Relaxed point defects in F2HgMgSr2P2 (P-4m2)

Each is one defect in a periodic cell, named by the atoms that it adds and removes. Nearby atoms may have rearranged, and its site needn't be the most stable one. Unless it was free, the lattice is the bulk crystal's, which may come from another functional.

One F vacancy (F15Hg8Mg8P16Sr16, charge +1), loosely relaxed in r2SCAN+rVV10:
63
Lattice="-8.3279 -8.3279 0 8.3279 -8.3279 0 0 -8.3279 9.0323" pbc="T T T"
F -0.002 -12.465 0.005
F -2.086 -10.408 -0.001
F 2.077 -10.408 -0.001
F -0.002 -4.187 0.005
Sr -4.172 -10.403 1.338
Sr 4.166 -10.402 1.336
Sr -4.173 -6.25 1.336
Sr 4.166 -6.251 1.336
Sr -0.002 -10.382 1.359
Sr -0.003 -6.271 1.358
Sr -0.003 -14.424 1.457
Sr -0.002 -2.228 1.458
P -2.039 -16.654 2.818
P 2.037 -16.653 2.817
P -6.254 -12.515 2.895
P -2.079 -12.466 2.894
P 2.074 -12.467 2.896
P 6.249 -12.517 2.895
P -2.093 -8.326 2.889
P 2.089 -8.326 2.89
Hg 2.063 -18.734 4.496
Mg -0.001 -16.654 4.5
Hg -6.251 -14.588 4.549
Hg -2.069 -14.574 4.495
Hg 2.063 -14.574 4.497
Hg 6.244 -14.588 4.548
Mg -4.166 -12.49 4.508
Mg 4.162 -12.489 4.508
Hg -2.084 -10.392 4.546
Hg 2.077 -10.393 4.549
Hg 6.259 -10.407 4.493
Mg -4.202 -8.326 4.46
Mg -0.002 -8.326 4.514
Mg 4.198 -8.326 4.463
Mg -0.002 -12.455 4.557
Mg 8.326 -12.526 4.556
P -0.004 -18.743 6.127
P -4.142 -14.575 6.122
P -0.004 -14.566 6.127
P 4.135 -14.576 6.122
P -4.193 -10.403 6.121
P 4.186 -10.404 6.123
P -0.005 -10.367 6.194
P -0.005 -6.285 6.195
Sr -6.094 -16.655 7.573
Sr 6.097 -16.654 7.574
Sr -2.076 -20.822 7.696
Sr 2.074 -20.822 7.697
Sr -2.056 -16.655 7.675
Sr 2.054 -16.655 7.676
Sr -2.076 -12.485 7.696
Sr 2.073 -12.486 7.697
F 2.01 -22.965 9.028
F 6.308 -18.668 9.029
F -4.141 -16.656 9.017
F -0.002 -16.655 9.028
F 4.137 -16.654 9.016
F -2.086 -14.573 9.031
F 2.077 -14.573 9.031
F 6.309 -14.642 9.029
F -4.165 -12.491 9.026
F 4.163 -12.49 9.027
F 2.008 -10.343 9.027

One F vacancy (F15Hg8Mg8P16Sr16, atomic moments summing to 0.3 μB), loosely relaxed in r2SCAN+rVV10:
63
Lattice="-8.3279 -8.3279 0 8.3279 -8.3279 0 0 -8.3279 9.0323" pbc="T T T"
F 2.082 -10.39 0.005
F 2.082 -2.095 0.005
Sr -0.042 -14.571 1.34
Sr -4.159 -10.409 1.349
Sr 0 -10.405 1.347
Sr 4.169 -10.405 1.349
Sr 0.01 -6.243 1.346
Sr 4.16 -6.243 1.346
Sr 0 -2.081 1.347
Sr -4.115 -6.243 1.362
P 2.086 -16.626 2.816
P 2.086 -12.514 2.817
P -2.085 -16.643 2.885
P -6.244 -12.496 2.874
P -2.085 -12.499 2.885
P 6.25 -12.494 2.88
P -2.077 -8.32 2.881
P 2.083 -8.318 2.874
Hg -2.084 -18.731 4.518
Mg 0.011 -16.646 4.491
Hg -6.247 -14.571 4.52
Hg 2.091 -14.57 4.487
Mg -8.32 -12.49 4.509
Mg -4.17 -12.492 4.509
Mg 0.011 -12.494 4.492
Mg 4.162 -12.49 4.495
Hg -6.245 -10.38 4.463
Hg -2.084 -10.411 4.519
Hg 2.083 -10.433 4.465
Mg -4.166 -8.323 4.495
Mg 0.008 -8.323 4.51
Mg 4.158 -8.321 4.509
Hg -2.101 -14.571 4.567
Hg 6.275 -14.571 4.551
P 0.011 -18.728 6.121
P 0.019 -14.571 6.125
P 4.158 -14.57 6.126
P -4.177 -10.405 6.13
P 0.01 -10.412 6.121
P 4.152 -10.407 6.13
P -4.19 -14.571 6.171
P 0.027 -6.242 6.174
Sr -2.082 -20.813 7.67
Sr 2.094 -20.777 7.676
Sr -6.234 -16.693 7.677
Sr -2.072 -16.654 7.674
Sr 6.246 -16.656 7.671
Sr 2.087 -16.645 7.675
Sr -2.073 -12.487 7.674
Sr 2.087 -12.497 7.675
F 0.002 -20.819 9.02
F -2.08 -18.733 9.024
F -4.16 -16.651 9.017
F 0.003 -16.654 9.021
F 4.169 -16.655 9.02
F -2.065 -14.571 9.011
F 2.084 -14.571 9.024
F 6.227 -14.571 9.007
F -4.161 -12.492 9.018
F 0.003 -12.489 9.021
F 4.169 -12.487 9.021
F -2.081 -10.408 9.024
F 0.002 -8.324 9.021

One F vacancy (F15Hg8Mg8P16Sr16, charge -1), relaxed in r2SCAN+rVV10:
63
Lattice="-8.3279 -8.3279 0 8.3279 -8.3279 0 0 -8.3279 9.0323" pbc="T T T"
F -4.168 -12.487 0.004
F -2.08 -10.405 0.024
F 2.08 -10.377 0.038
F 6.249 -10.412 0.023
F 0.008 -8.33 0.003
F 4.161 -8.332 0.002
F 0.007 -4.16 0.001
F 2.078 -2.114 0.04
Sr -0.084 -14.571 1.343
Sr -4.161 -10.411 1.381
Sr -0.001 -10.409 1.374
Sr 4.169 -10.408 1.381
Sr -4.075 -6.244 1.37
Sr 0.017 -6.244 1.362
Sr 4.149 -6.246 1.363
Sr -0.002 -2.084 1.379
P 2.083 -16.552 2.717
P 2.085 -12.599 2.711
P -2.095 -16.645 2.904
P -6.247 -12.534 2.901
P -2.097 -12.503 2.902
P 6.251 -12.505 2.899
P -2.075 -8.314 2.897
P 2.08 -8.285 2.901
Hg 2.098 -14.573 4.442
Hg 2.086 -10.471 4.398
Hg -6.244 -10.349 4.401
Mg 0.015 -20.818 4.536
Hg -2.098 -18.734 4.537
Mg 0.033 -16.658 4.473
Mg -4.185 -12.488 4.54
Mg 0.035 -12.487 4.469
Mg 4.135 -12.477 4.484
Hg -2.098 -10.414 4.532
Mg -4.191 -8.34 4.482
Mg 0.016 -8.33 4.535
Mg 4.142 -8.332 4.541
Hg -6.252 -14.573 4.565
Hg -2.114 -14.573 4.596
Hg 6.279 -14.574 4.578
P 0.007 -18.728 6.13
P 0.039 -14.571 6.108
P 4.137 -14.573 6.119
P 0.005 -10.42 6.128
P -4.203 -14.574 6.219
P -4.179 -10.41 6.168
P 4.149 -10.406 6.171
P 0.029 -6.246 6.223
Sr -2.094 -20.799 7.669
Sr 2.105 -20.76 7.711
Sr -6.229 -16.716 7.711
Sr -2.061 -16.673 7.671
Sr 2.086 -16.654 7.668
Sr 6.234 -16.676 7.668
Sr -2.06 -12.473 7.669
Sr 2.088 -12.491 7.667
F -0.03 -20.802 9.028
F -4.136 -16.67 9.025
F -2.04 -14.572 8.987
F 2.083 -14.572 9.012
F 6.194 -14.574 8.987
F -4.136 -12.477 9.025
F -0.019 -8.349 9.024
